Relaxed structures from a DFT study of these cases:
- bis(ethylcyclopentadienyl)ruthenium adsorbed on a full inhibitor layer of (3-aminopropyl)triethoxysilane (bound by APTES + H* → SiC7H18NO2* + C2H6O; 1.4 per nm²) on amorphous SiO2 with 4.1 OH per nm²
- the reaction [C7H17NO2Si]H* + Ru(EtCp)2 → [C7H17NO2Si]Ru(EtCp)* + EtCpH (Ru(EtCp)2 = bis(ethylcyclopentadienyl)ruthenium) at a full inhibitor layer of (3-aminopropyl)triethoxysilane (bound by APTES + H* → SiC7H18NO2* + C2H6O; 1.4 per nm²) on amorphous SiO2 with 4.1 OH per nm²
- the reaction O-H* + Ru(EtCp)2 → O-Ru(EtCp)* + EtCpH (Ru(EtCp)2 = bis(ethylcyclopentadienyl)ruthenium) at a full inhibitor layer of (3-aminopropyl)triethoxysilane (bound by APTES + H* → SiC7H18NO2* + C2H6O; 1.4 per nm²) on amorphous SiO2 with 4.1 OH per nm²
- bis(ethylcyclopentadienyl)ruthenium adsorbed on a full inhibitor layer of (3-aminopropyl)triethoxysilane (bound by APTES + H* → SiC7H18NO2* + C2H6O; 1.4 per nm²), less one molecule per cell, on amorphous SiO2 with 4.1 OH per nm²
- the reaction O-H* + Ru(EtCp)2 → O-Ru(EtCp)* + EtCpH (Ru(EtCp)2 = bis(ethylcyclopentadienyl)ruthenium) at a full inhibitor layer of (3-aminopropyl)triethoxysilane (bound by APTES + H* → SiC7H18NO2* + C2H6O; 1.4 per nm²), less one molecule per cell, on amorphous SiO2 with 4.1 OH per nm²
- the reaction [C7H17NO2Si]H* + Ru(EtCp)2 → [C7H17NO2Si]Ru(EtCp)* + EtCpH (Ru(EtCp)2 = bis(ethylcyclopentadienyl)ruthenium) at a full inhibitor layer of (3-aminopropyl)triethoxysilane (bound by APTES + H* → SiC7H18NO2* + C2H6O; 1.4 per nm²), less one molecule per cell, on amorphous SiO2 with 4.1 OH per nm²

They can include metastable forms and reference structures, such as a clean host or a free molecule. Learned potentials proposed many of the starting structures, and made any amorphous part.

A slab (C28H64N2O64RuSi31), relaxed in r2SCAN+rVV10 with the first 34 atoms held:
190
Lattice="12.0481 0 0 -0.1842 12.0409 0 0 0 32.5" pbc="T T F"
H 6.495 8.504 6
H 1.397 2.37 6.221
H 5.891 4.253 6.189
H 11.44 11.547 6.236
O 0.269 11.591 6.618
O 0.771 2.226 6.933
O 8.161 3.645 7.092
H 10.633 4.226 7.212
Si 6.606 3.958 7.436
Si 6.571 8.685 7.449
Si 0.771 0.764 7.654
O 7.192 10.182 7.744
H 2.94 4.14 7.884
Si 9.444 3.98 8.027
O 5.941 2.668 8.148
O 7.549 7.546 8.092
O 5.076 8.57 8.086
O 2.237 0.405 8.21
O 6.488 5.182 8.481
O 9.145 0.083 8.704
O 11.695 0.874 8.784
O 9.067 5.368 8.81
O 3.884 10.753 8.875
O 9.703 2.679 8.951
Si 7.654 6.183 8.968
Si 7.948 10.878 9.001
Si 3.326 0.06 9.347
Si 10.2 1.178 9.301
Si 4.285 9.267 9.312
O 8.806 9.659 9.647
O 2.968 8.441 9.835
O 6.863 11.426 10.101
O 5.329 9.28 10.562
O 2.308 11.819 10.685
Si 3.003 4.303 9.333
O 2.981 5.896 9.495
O 4.471 1.165 9.663
Si 5.361 2.52 9.665
O 4.375 3.749 9.988
O 1.789 3.59 10.139
O 7.318 6.456 10.525
Si 2.829 7.032 10.605
O 6.544 2.631 10.785
O 10.368 1.123 10.904
Si 9.198 9.48 11.211
O 1.407 6.8 11.356
O 10.68 10.027 11.451
O 11.741 3.306 11.593
O 4.129 7.041 11.595
Si 1.311 3.333 11.669
O 9.015 7.975 11.731
Si 7.106 11.501 11.698
O 9.052 3.174 11.83
Si 10.476 2.369 11.948
Si 4.973 8.403 11.919
O 7.988 0.862 12.005
Si 7.612 2.43 11.99
Si 7.677 7.083 11.966
Si 2.012 0.303 12.127
O 8.156 10.348 12.109
O 1.965 1.93 12.195
O 0.332 11.823 12.351
O 6.412 7.969 12.517
O 1.776 4.574 12.635
O 5.854 11.372 12.716
Si 1.219 6.107 12.833
Si 11.448 10.584 12.757
O 3.992 9.285 12.854
O 8.017 5.981 13.073
O 0.304 9.34 13.243
O 2.769 11.66 13.265
O 10.79 1.795 13.423
O 7.032 2.711 13.479
O 11.824 6.02 13.548
H 3.505 3.179 13.788
O 2.002 7.206 13.77
O 10.371 11.199 13.824
Si 3.365 10.303 13.947
H 4.647 5.728 14.117
H 7.795 10.07 14.121
Si 1.166 8.504 14.341
Si 10.29 0.655 14.445
Si 5.944 11.282 14.362
H 5.716 4.425 14.57
Si 8.54 5.935 14.615
O 8.732 0.976 14.728
Si 7.357 1.838 14.826
O 7.156 10.311 14.803
C 3.522 3.019 14.873
O 9.808 6.907 14.858
O 2.264 9.563 14.877
O 4.554 10.719 14.941
O 6.219 0.709 15.013
H 2.096 1.55 14.971
O 9.003 4.432 14.955
C 4.972 5.122 14.97
H 4.333 2.316 15.08
Si 11.372 6.492 15.092
H 1.493 3.044 15.185
N 2.284 2.445 15.409
O 0.105 7.93 15.395
H 8.399 3.937 15.549
H 2.897 4.954 15.525
C 3.801 4.34 15.567
O 7.378 6.481 15.6
O 11.085 0.73 15.847
H 10.107 9.171 15.769
O 7.3 2.85 16.072
O 11.729 5.466 16.221
Si 5.886 6.173 16.176
H 8.84 10.231 16.371
O 5.092 7.572 16.467
H 3.978 4.128 16.626
H 1.69 6.403 16.558
H 6.257 9.248 16.716
C 9.706 9.635 16.667
H 10.153 3.323 16.902
H 7.166 2.581 17.055
H 1.573 1.037 17.249
H 8.514 7.961 17.238
O 10.727 10.473 17.229
H 8.213 12.02 17.201
Si 10.788 0.048 17.32
H 8.963 5.717 17.312
C 5.642 8.58 17.323
H 3.844 9.75 17.262
H 8.981 1.593 17.39
H 2.046 3.941 17.526
O 6.167 5.435 17.63
C 1.996 6.251 17.589
H 0.217 8.67 17.627
H 3.043 6.577 17.661
C 9.297 8.585 17.669
H 1.246 11.362 17.703
C 9.082 0.591 17.803
C 10.072 3.827 17.851
H 10.145 7.946 17.925
C 4.526 9.337 18.004
C 1.283 0.351 18.05
C 1.755 4.835 18.06
C 9.47 5.126 18.054
H 6.299 8.119 18.073
H 1.775 8.956 18.32
O 11.935 0.554 18.358
Ru 11.649 5.224 18.362
C 0.821 8.445 18.505
N 6.993 2.407 18.65
C 1.101 6.979 18.571
H 8.919 9.05 18.585
H 4.938 10.159 18.596
H 4.686 6.399 18.718
H 3.963 8.685 18.676
H 6.486 0.395 18.796
H 6.073 2.797 18.822
C 5.363 5.542 18.794
H 4.726 4.651 18.878
H 7.664 3.076 19.021
H 3.162 0.467 19.066
C 10.651 3.423 19.077
C 8.584 0.605 19.242
H 11.2 2.506 19.239
C 2.103 0.613 19.29
C 7.142 1.099 19.318
C 1.418 4.859 19.43
C 9.69 5.511 19.39
H 1.964 1.643 19.627
H -0.09 10.071 19.594
C 0.991 6.193 19.736
H 8.448 11.65 19.691
H 9.374 6.438 19.844
C 0.168 9.024 19.752
H 9.218 1.252 19.857
C 10.44 4.473 20.039
C 6.229 5.699 20.026
H 6.821 6.615 19.961
H 11.291 8.492 19.99
H 1.432 4.025 20.117
H 6.922 4.864 20.137
H 1.637 11.979 20.1
H 6.816 1.142 20.365
H 0.828 8.957 20.622
H 0.617 6.527 20.692
H 5.604 5.752 20.92
C 10.765 4.415 21.495
H 11.698 3.866 21.649
H 9.484 2.715 21.932
H 10.921 5.427 21.878
H 8.7 4.28 22.156
C 9.639 3.738 22.281
H 9.871 3.701 23.347

A slab (C21H54N2O64RuSi31), relaxed in r2SCAN+rVV10 with the first 34 atoms held:
173
Lattice="12.0481 0 0 -0.1842 12.0409 0 0 0 32.5" pbc="T T F"
H 6.495 8.504 6
H 1.397 2.37 6.221
H 5.891 4.253 6.189
H 11.44 11.547 6.236
O 0.269 11.591 6.618
O 0.771 2.226 6.933
O 8.161 3.645 7.092
H 10.633 4.226 7.212
Si 6.606 3.958 7.436
Si 6.571 8.685 7.449
Si 0.771 0.764 7.654
O 7.192 10.182 7.744
H 2.94 4.14 7.884
Si 9.444 3.98 8.027
O 5.941 2.668 8.148
O 7.549 7.546 8.092
O 5.076 8.57 8.086
O 2.237 0.405 8.21
O 6.488 5.182 8.481
O 9.145 0.083 8.704
O 11.695 0.874 8.784
O 9.067 5.368 8.81
O 3.884 10.753 8.875
O 9.703 2.679 8.951
Si 7.654 6.183 8.968
Si 7.948 10.878 9.001
Si 3.326 0.06 9.347
Si 10.2 1.178 9.301
Si 4.285 9.267 9.312
O 8.806 9.659 9.647
O 2.968 8.441 9.835
O 6.863 11.426 10.101
O 5.329 9.28 10.562
O 2.308 11.819 10.685
Si 3.023 4.307 9.332
O 3.052 5.902 9.459
O 4.474 1.16 9.662
Si 5.368 2.511 9.669
O 4.384 3.739 9.992
O 1.807 3.636 10.173
O 7.298 6.467 10.513
Si 2.862 7.022 10.578
O 6.531 2.617 10.811
O 10.345 1.099 10.901
Si 9.186 9.459 11.211
O 1.422 6.777 11.271
O 10.678 9.99 11.424
O 11.72 3.275 11.542
O 4.135 7.042 11.597
Si 1.284 3.337 11.678
O 9.001 7.956 11.741
Si 7.103 11.492 11.705
O 9.04 3.164 11.816
Si 10.457 2.354 11.93
Si 4.977 8.403 11.925
O 7.986 0.851 12.018
Si 7.606 2.418 12.013
Si 7.663 7.061 11.964
Si 1.995 0.309 12.122
O 8.152 10.336 12.11
O 1.962 1.945 12.223
O 0.3 11.85 12.285
O 6.413 7.962 12.526
O 1.636 4.586 12.685
Si 1.115 6.146 12.74
Si 11.462 10.581 12.701
O 5.859 11.376 12.739
O 4.001 9.28 12.871
O 7.971 5.898 13.016
O 11.63 6.254 13.239
O 0.371 9.379 13.179
O 2.712 11.631 13.269
O 10.787 1.782 13.401
O 7.067 2.69 13.522
O 1.909 7.169 13.744
O 10.387 11.159 13.786
Si 3.339 10.289 13.953
H 7.771 10.06 14.192
Si 1.122 8.492 14.315
Si 10.331 0.613 14.408
Si 5.93 11.298 14.39
Si 8.47 5.739 14.555
O 8.776 0.891 14.733
O 9.145 4.283 14.73
Si 11.233 6.543 14.838
Si 7.434 1.81 14.858
O 9.63 6.848 14.851
O 2.259 9.502 14.883
O 7.112 10.298 14.855
O 4.516 10.757 14.946
O 6.247 0.724 15.049
H 5.234 3.869 15.068
H 3.095 5.002 15.097
H 2.988 2.487 15.221
H 0.882 3.667 15.173
O -0.042 7.945 15.288
H 8.848 3.821 15.532
O 7.206 5.982 15.524
O 11.229 0.691 15.75
O 11.756 5.341 15.704
H 9.893 9.459 15.834
C 4.893 4.236 16.042
C 3.376 4.461 16.005
H 0.757 2.333 16.109
O 7.529 2.78 16.137
C 2.661 3.118 16.058
N 1.19 3.253 16.055
H 5.978 8.71 16.271
Si 6.009 5.635 16.564
H 5.112 3.414 16.736
H 1.991 0.261 16.782
H 3.033 5.075 16.841
O 5.056 6.939 16.79
C 9.74 9.713 16.885
H 2.938 2.602 16.982
H 8.798 10.268 16.962
H 7.38 2.457 17.088
H 3.66 9.159 17.128
H 8.797 0.484 17.186
C 5.589 8.214 17.163
Si 11.089 0.11 17.289
O 10.836 10.529 17.324
H 8.881 7.811 17.382
Ru 0.196 4.569 17.478
H 10.63 7.913 17.618
H 9.58 1.949 17.652
C 9.692 8.459 17.722
H 1.357 10.88 17.73
C 4.502 9.039 17.81
C 1.474 11.968 17.773
C 9.529 0.885 17.901
H 6.431 8.079 17.857
O 6.81 5.318 17.977
O 0.396 0.536 18.082
H 4.888 10.031 18.055
H 3.455 11.92 18.585
N 7.102 2.179 18.715
H 4.146 8.568 18.73
H 6.974 0.108 18.783
C 2.668 0.313 18.828
H 6.109 2.35 18.833
H 10.039 5.859 18.784
H 9.542 8.7 18.778
H 2.774 1.399 18.882
H 3.008 6.012 18.888
H 0.432 7.029 18.89
C 10.981 5.372 18.989
C 0.214 5.981 19.043
H 7.575 2.959 19.164
H 10.4 3.206 19.162
C 11.178 3.954 19.175
H 3.224 4.295 19.186
H 5.475 6.296 19.227
C 8.979 0.669 19.306
C 1.208 4.95 19.284
C 6.222 5.494 19.256
C 7.472 0.901 19.352
C 0.516 3.705 19.412
H 5.685 4.579 19.548
C 2.664 5.18 19.511
H 0.96 2.736 19.584
H 8.988 11.691 19.655
H 2.173 11.99 19.809
H 9.482 1.331 20.02
H 7.811 6.74 19.995
H 8.051 5.023 20.31
C 7.3 5.815 20.267
H 7.113 0.839 20.386
C 2.959 5.474 20.984
H 4.025 5.638 21.152
H 6.87 5.934 21.264
H 2.424 6.367 21.312
H 2.637 4.644 21.616

A slab (C14H46N2O64Si31), relaxed in r2SCAN+rVV10 with the first 34 atoms held:
157
Lattice="12.0481 0 0 -0.1842 12.0409 0 0 0 27.5" pbc="T T F"
H 6.495 8.504 6
H 1.397 2.37 6.221
H 5.891 4.253 6.189
H 11.44 11.547 6.235
O 0.269 11.591 6.618
O 0.771 2.226 6.933
O 8.161 3.645 7.092
H 10.633 4.226 7.212
Si 6.606 3.958 7.436
Si 6.571 8.685 7.449
Si 0.771 0.764 7.654
O 7.192 10.182 7.743
H 2.94 4.14 7.884
Si 9.444 3.98 8.027
O 5.941 2.668 8.148
O 7.549 7.546 8.092
O 5.076 8.57 8.086
O 2.237 0.405 8.21
O 6.488 5.182 8.481
O 9.145 0.083 8.704
O 11.695 0.874 8.784
O 9.067 5.368 8.81
O 3.884 10.753 8.875
O 9.703 2.679 8.951
Si 7.654 6.183 8.968
Si 7.948 10.878 9
Si 3.326 0.06 9.347
Si 10.2 1.178 9.301
Si 4.285 9.267 9.312
O 8.806 9.659 9.647
O 2.968 8.441 9.835
O 6.863 11.426 10.101
O 5.329 9.28 10.562
O 2.308 11.819 10.685
Si 3.016 4.292 9.327
O 3.004 5.885 9.471
O 4.469 1.164 9.658
Si 5.363 2.513 9.667
O 4.383 3.746 9.99
O 1.803 3.57 10.128
O 7.307 6.444 10.52
Si 2.845 7.025 10.573
O 6.522 2.61 10.809
O 10.336 1.096 10.903
Si 9.185 9.467 11.218
O 1.388 6.82 11.258
O 11.709 3.287 11.511
O 10.668 10 11.495
Si 1.275 3.314 11.637
O 4.123 7.031 11.585
O 8.998 7.956 11.73
Si 7.096 11.49 11.707
O 9.02 3.181 11.771
Si 10.435 2.377 11.9
Si 4.972 8.393 11.918
Si 7.593 2.433 12.016
Si 7.664 7.058 11.965
Si 1.995 0.285 12.135
O 7.954 0.858 12.065
O 8.154 10.346 12.105
O 1.928 1.926 12.219
O 0.314 11.801 12.356
O 6.404 7.944 12.515
O 1.662 4.596 12.592
Si 1.137 6.147 12.715
O 5.845 11.322 12.719
Si 11.399 10.598 12.805
O 3.984 9.255 12.862
O 7.995 5.921 13.049
O 11.679 6.168 13.31
O 2.737 11.616 13.267
O 10.73 1.862 13.392
O 0.207 9.352 13.374
O 7.089 2.773 13.517
O 1.926 7.183 13.706
O 10.317 11.265 13.832
Si 3.36 10.272 13.957
H 7.931 10.241 14.348
Si 1.131 8.464 14.37
Si 5.944 11.292 14.372
Si 10.298 0.728 14.456
H 2.482 3.717 14.48
H 4.521 5.352 14.48
Si 8.399 5.942 14.625
O 9.675 6.938 14.841
O 6.209 0.753 14.933
O 8.77 1.05 14.864
Si 7.362 1.881 14.877
Si 11.238 6.507 14.873
O 2.271 9.489 14.881
O 7.137 10.336 14.884
O 4.546 10.72 14.942
O 8.886 4.457 15.1
H 5.138 4.012 15.422
H 9.81 4.466 15.436
O 0.102 7.764 15.413
C 4.645 4.987 15.507
O 7.136 6.454 15.461
C 2.551 3.605 15.56
O 11.292 0.907 15.71
H 0.733 2.636 15.678
H 3.146 2.704 15.752
O 11.38 5.204 15.798
H 0.178 4.543 15.889
H 2.081 0.553 16.032
H 2.664 5.713 16.006
N 1.178 3.457 16.087
O 7.157 2.747 16.218
H 7.707 3.546 16.237
C 3.263 4.809 16.153
Si 5.837 6.1 16.387
O 5.039 7.463 16.761
H 9.455 8.614 16.843
H 6.219 9.15 16.838
O 11.025 10.731 16.992
H 1.924 11.146 17.042
C 2.094 0.2 17.072
H 1.211 3.259 17.085
Si 11.45 0.279 17.224
H 3.344 4.672 17.238
H 4.217 0.454 17.27
H 10.631 2.99 17.259
H 3.842 9.723 17.365
C 5.618 8.537 17.514
O 0.907 0.645 17.741
O 6.517 5.398 17.708
C 3.304 0.732 17.8
C 9.556 9.028 17.847
H 3.265 1.822 17.868
H 10.043 5.102 17.867
H 11.714 9.014 17.855
H 9.25 0.924 17.969
H 8.737 9.731 18.009
C 10.892 9.719 17.997
C 4.507 9.344 18.141
H 5.249 3.831 18.175
C 10.26 1.149 18.336
C 10.489 2.667 18.298
H 8.42 3.163 18.341
H 6.284 8.129 18.285
H 9.467 8.214 18.57
C 5.814 4.623 18.68
H 4.919 10.194 18.69
H 3.349 0.331 18.814
H 11.411 2.925 18.83
N 9.607 4.907 18.763
H 8.735 5.424 18.763
H 3.926 8.732 18.833
C 9.333 3.472 18.868
H 4.154 5.986 18.967
H 10.994 10.159 18.997
H 6.575 4.128 19.288
H 10.308 0.777 19.364
C 4.919 5.476 19.555
H 9.192 3.212 19.924
H 5.506 6.235 20.075
H 4.423 4.854 20.303

A slab (C28H64N2O64RuSi31), relaxed in r2SCAN+rVV10 with the first 34 atoms held:
190
Lattice="12.0481 0 0 -0.1842 12.0409 0 0 0 32.5" pbc="T T F"
H 6.495 8.504 6
H 1.397 2.37 6.221
H 5.891 4.253 6.189
H 11.44 11.547 6.236
O 0.269 11.591 6.618
O 0.771 2.226 6.933
O 8.161 3.645 7.092
H 10.633 4.226 7.212
Si 6.606 3.958 7.436
Si 6.571 8.685 7.449
Si 0.771 0.764 7.654
O 7.192 10.182 7.744
H 2.94 4.14 7.884
Si 9.444 3.98 8.027
O 5.941 2.668 8.148
O 7.549 7.546 8.092
O 5.076 8.57 8.086
O 2.237 0.405 8.21
O 6.488 5.182 8.481
O 9.145 0.083 8.704
O 11.695 0.874 8.784
O 9.067 5.368 8.81
O 3.884 10.753 8.875
O 9.703 2.679 8.951
Si 7.654 6.183 8.968
Si 7.948 10.878 9.001
Si 3.326 0.06 9.347
Si 10.2 1.178 9.301
Si 4.285 9.267 9.312
O 8.806 9.659 9.647
O 2.968 8.441 9.835
O 6.863 11.426 10.101
O 5.329 9.28 10.562
O 2.308 11.819 10.685
Si 3.017 4.291 9.327
O 3.034 5.886 9.454
O 4.474 1.16 9.659
Si 5.368 2.51 9.669
O 4.379 3.735 9.995
O 1.796 3.591 10.137
O 7.303 6.447 10.518
Si 2.86 7.018 10.56
O 6.528 2.615 10.811
O 10.329 1.089 10.905
O 1.399 6.802 11.227
Si 9.181 9.467 11.217
O 11.708 3.261 11.534
O 10.662 10.007 11.484
Si 1.273 3.314 11.645
O 4.131 7.027 11.58
O 8.997 7.957 11.732
Si 7.085 11.487 11.707
O 9.027 3.163 11.813
Si 10.438 2.348 11.931
Si 4.971 8.393 11.918
Si 7.587 2.428 12.031
Si 7.663 7.057 11.962
Si 1.993 0.287 12.132
O 7.943 0.853 12.066
O 8.144 10.34 12.108
O 1.94 1.929 12.217
O 0.306 11.816 12.339
O 6.406 7.947 12.516
O 1.646 4.595 12.606
Si 1.13 6.149 12.686
O 5.828 11.319 12.711
Si 11.406 10.601 12.787
O 3.977 9.25 12.86
O 7.998 5.914 13.039
O 11.655 6.216 13.233
O 0.23 9.359 13.336
O 2.722 11.609 13.268
O 10.744 1.823 13.423
O 7.063 2.762 13.527
O 1.921 7.176 13.683
O 10.334 11.239 13.84
Si 3.346 10.265 13.955
H 7.806 10.098 14.206
Si 1.13 8.459 14.344
H 2.636 3.49 14.38
H 4.62 5.252 14.354
Si 5.921 11.283 14.366
Si 10.271 0.691 14.479
Si 8.381 5.964 14.622
O 8.732 1.014 14.822
Si 11.229 6.51 14.806
O 9.669 6.942 14.829
O 7.126 10.325 14.849
O 6.183 0.737 14.941
Si 7.34 1.862 14.882
O 2.26 9.479 14.879
O 4.527 10.713 14.942
O 8.837 4.483 15.132
H 5.185 3.939 15.362
H 9.767 4.468 15.442
C 4.693 4.917 15.396
O 7.106 6.529 15.409
O 0.077 7.77 15.368
H 0.784 2.555 15.512
C 2.625 3.49 15.468
H 0.218 4.501 15.688
O 11.43 5.172 15.668
H 2.677 5.631 15.703
O 11.172 0.82 15.803
H 3.206 2.62 15.797
N 1.218 3.386 15.91
C 3.281 4.761 15.98
H 10.021 9.671 16.078
H 1.856 0.308 16.187
O 7.175 2.694 16.245
H 7.673 3.525 16.28
Si 5.834 6.048 16.321
H 8.848 10.868 16.64
O 4.953 7.33 16.778
H 1.189 3.23 16.916
H 6.063 9.064 16.872
C 9.625 10.169 16.969
H 3.295 4.744 17.077
H 10.917 3.247 17.185
C 1.855 0.063 17.259
H 3.649 9.566 17.309
H 1.602 11.014 17.349
H 3.995 0.203 17.396
Si 11.231 0.418 17.41
H 1.415 6.609 17.383
H 8.306 8.549 17.398
C 5.459 8.439 17.536
O 6.588 5.289 17.564
O 10.707 10.882 17.594
H 11.35 5.29 17.832
H 0.055 8.921 17.819
C 3.113 0.576 17.919
O 0.72 0.67 17.883
H 9.149 1.603 17.949
H 3.136 1.668 17.9
C 9.05 9.151 17.922
H 5.153 3.86 18.03
C 4.303 9.218 18.11
C 10.799 2.998 18.246
C 1.315 7.127 18.325
H 6.11 8.065 18.336
H 9.826 8.481 18.3
C 10.167 1.606 18.357
H 9.103 4.348 18.449
C 5.923 4.466 18.523
C 0.605 8.351 18.551
H 11.808 2.962 18.672
H 4.677 10.086 18.657
N 10.95 5.339 18.766
H 3.713 8.604 18.79
H 8.57 9.637 18.776
H 6.67 3.766 18.905
C 10.09 4.18 18.914
H 3.157 0.253 18.96
H 4.616 6.02 19.239
H 10.093 1.291 19.403
C 5.337 5.304 19.638
C 1.897 6.746 19.579
H 2.495 5.867 19.773
Ru 11.796 6.737 19.752
C 0.806 8.739 19.91
H 9.923 3.979 19.973
H 8.473 6.452 20.014
H 6.123 5.86 20.15
H 4.831 4.671 20.371
H 0.387 9.618 20.379
C 1.605 7.76 20.55
H 7.73 3.973 20.774
C 8.857 6.592 21.033
C 10.197 7.31 21.111
H 10.192 8.389 21.214
H 4.239 7.797 21.344
H 8.093 7.175 21.569
H 3.566 9.412 21.559
C 9.101 5.274 21.725
C 8.066 4.205 21.794
C 11.082 6.466 21.839
C 2.149 7.808 21.938
H 9.376 2.486 21.964
C 3.563 8.396 21.959
C 10.374 5.232 22.167
H 7.173 4.601 22.297
H 2.166 6.799 22.362
H 7.72 2.183 22.495
C 8.519 2.925 22.481
H 11.884 6.82 22.473
H 1.492 8.407 22.575
H 10.833 4.396 22.679
H 3.962 8.425 22.974
H 8.819 3.118 23.513

A slab (C21H54N2O64RuSi31), relaxed in r2SCAN+rVV10 with the first 34 atoms held:
173
Lattice="12.0481 0 0 -0.1842 12.0409 0 0 0 32.5" pbc="T T F"
H 6.495 8.504 6
H 1.397 2.37 6.221
H 5.891 4.253 6.189
H 11.44 11.547 6.236
O 0.269 11.591 6.618
O 0.771 2.226 6.933
O 8.161 3.645 7.092
H 10.633 4.226 7.212
Si 6.606 3.958 7.436
Si 6.571 8.685 7.449
Si 0.771 0.764 7.654
O 7.192 10.182 7.744
H 2.94 4.14 7.884
Si 9.444 3.98 8.027
O 5.941 2.668 8.148
O 7.549 7.546 8.092
O 5.076 8.57 8.086
O 2.237 0.405 8.21
O 6.488 5.182 8.481
O 9.145 0.083 8.704
O 11.695 0.874 8.784
O 9.067 5.368 8.81
O 3.884 10.753 8.875
O 9.703 2.679 8.951
Si 7.654 6.183 8.968
Si 7.948 10.878 9.001
Si 3.326 0.06 9.347
Si 10.2 1.178 9.301
Si 4.285 9.267 9.312
O 8.806 9.659 9.647
O 2.968 8.441 9.835
O 6.863 11.426 10.101
O 5.329 9.28 10.562
O 2.308 11.819 10.685
Si 3.019 4.289 9.326
O 3.045 5.885 9.449
O 4.475 1.157 9.659
Si 5.368 2.508 9.668
O 4.378 3.731 9.997
O 1.795 3.591 10.134
O 7.303 6.447 10.519
Si 2.863 7.016 10.554
O 6.532 2.61 10.804
O 10.33 1.089 10.906
O 1.399 6.797 11.208
Si 9.179 9.463 11.217
O 11.706 3.26 11.535
O 10.661 10.001 11.482
Si 1.271 3.314 11.642
O 4.131 7.026 11.578
O 8.993 7.955 11.735
Si 7.086 11.488 11.708
O 9.027 3.162 11.816
Si 10.438 2.346 11.933
Si 4.969 8.393 11.918
Si 7.587 2.425 12.027
Si 7.659 7.056 11.965
Si 1.99 0.286 12.132
O 7.948 0.851 12.065
O 8.139 10.334 12.108
O 1.935 1.927 12.217
O 0.304 11.811 12.34
O 6.403 7.949 12.519
O 1.643 4.598 12.597
Si 1.129 6.154 12.67
O 5.829 11.327 12.715
Si 11.4 10.598 12.786
O 3.977 9.254 12.857
O 7.982 5.918 13.049
O 11.656 6.238 13.211
O 2.719 11.609 13.269
O 10.743 1.819 13.426
O 0.217 9.36 13.352
O 7.049 2.759 13.517
O 1.928 7.181 13.661
O 10.315 11.238 13.826
Si 3.345 10.264 13.955
H 7.79 10.096 14.194
H 2.684 3.519 14.317
H 4.572 5.327 14.347
Si 1.131 8.45 14.338
Si 5.919 11.297 14.37
Si 10.257 0.686 14.476
Si 8.397 5.938 14.624
O 8.723 1.027 14.826
Si 11.245 6.487 14.8
O 9.683 6.919 14.832
Si 7.33 1.874 14.88
O 2.259 9.475 14.877
O 7.14 10.359 14.856
O 4.526 10.717 14.941
O 6.172 0.75 14.953
O 8.868 4.448 15.087
H 0.827 2.527 15.323
H 5.226 4.013 15.302
C 2.665 3.458 15.402
H 9.8 4.45 15.404
C 4.684 4.963 15.376
O 0.098 7.741 15.368
O 7.149 6.478 15.467
O 11.432 5.113 15.598
H 3.265 2.584 15.685
H 0.207 4.472 15.651
O 11.156 0.781 15.802
N 1.255 3.304 15.822
H 2.651 5.578 15.793
C 3.296 4.714 15.984
H 9.962 9.925 16.018
H 1.854 0.366 16.19
O 7.168 2.736 16.228
H 7.731 3.527 16.234
Si 5.791 6.116 16.31
O 4.96 7.478 16.609
H 1.21 3.026 16.801
H 6.063 9.205 16.813
H 10.23 3.249 16.962
H 3.352 4.612 17.073
C 9.708 10.123 17.064
H 8.768 10.688 17.077
C 1.854 0.146 17.267
H 8.697 8.254 17.32
H 3.647 9.652 17.308
H 3.993 0.286 17.407
Si 11.23 0.445 17.419
C 5.469 8.533 17.439
H 1.603 11.099 17.379
O 6.409 5.456 17.678
H 10.459 8.223 17.699
O 10.756 10.895 17.663
H 1.278 8.036 17.8
C 9.507 8.808 17.798
C 3.11 0.677 17.915
O 0.713 0.761 17.878
H 3.139 1.768 17.86
H 1.274 5.349 17.856
C 10.335 3.079 18.036
H 8.682 5.782 18.049
H 9.069 1.326 18.102
C 4.313 9.262 18.079
H 5.178 3.875 18.187
H 6.129 8.111 18.206
C 10.107 1.59 18.343
H 11.358 3.378 18.291
H 8.341 3.679 18.544
N 9.525 5.415 18.488
C 0.954 7.425 18.628
C 5.68 4.724 18.666
C 0.928 5.993 18.651
H 3.742 8.596 18.728
H 4.681 10.099 18.676
C 9.361 3.999 18.785
H 3.95 6.035 18.766
Ru 10.985 6.613 18.842
H 9.269 8.978 18.848
H 3.15 0.39 18.967
H 10.225 1.397 19.416
H 6.424 4.312 19.351
C 4.699 5.593 19.426
H 9.499 3.824 19.862
C 0.377 5.575 19.916
H 5.222 6.403 19.937
C 0.404 7.896 19.852
H 0.228 8.933 20.095
H 4.174 4.997 20.177
H 0.286 4.56 20.278
C 0.02 6.77 20.653
H 9.681 7.88 21.56
C 11.492 6.802 22.032
H 10.991 8.916 22.135
H 10.998 5.845 22.223
C 10.511 7.945 22.267
H 0.268 6.872 22.755
H 10.107 7.909 23.28
